Relaxed surfaces of BaZnCl2F2 (Cmc21)

Miller indices refer to the conventional cell with roughly a = 4.8 Å, b = 15.8 Å, c = 6.4 Å. A slab's termination, or an adsorbate's site, needn't be the most stable one. Unless it was free, the lattice is the bulk crystal's, which may come from another functional.

A (010) slab (4 Ba, 8 Cl, 8 F and 4 Zn atoms), relaxed in r2SCAN:
24
Lattice="4.9051 0 0 0 6.4765 0 0 0 29.0474" pbc="T T F"
Cl 0 5.296 7.52
F 0 2.072 8.443
Ba 2.453 0.59 8.868
Zn 0 3.81 9.233
Cl 2.453 3.647 9.643
F 0 0.18 10.208
F 0 4.109 11.199
Zn 0 6.031 12.005
Cl 2.453 6.386 11.979
Ba 2.453 3.457 13.064
Cl 0 1.671 13.269
F 0 5.032 13.684
F 2.453 1.794 15.363
Cl 2.453 4.909 15.778
Ba 0 0.219 15.983
Zn 2.453 2.793 17.042
Cl 0 3.148 17.068
F 2.453 0.87 17.849
F 2.453 3.418 18.84
Cl 0 0.408 19.404
Zn 2.453 0.572 19.814
Ba 0 3.828 20.179
F 2.453 5.31 20.605
Cl 2.453 2.058 21.527
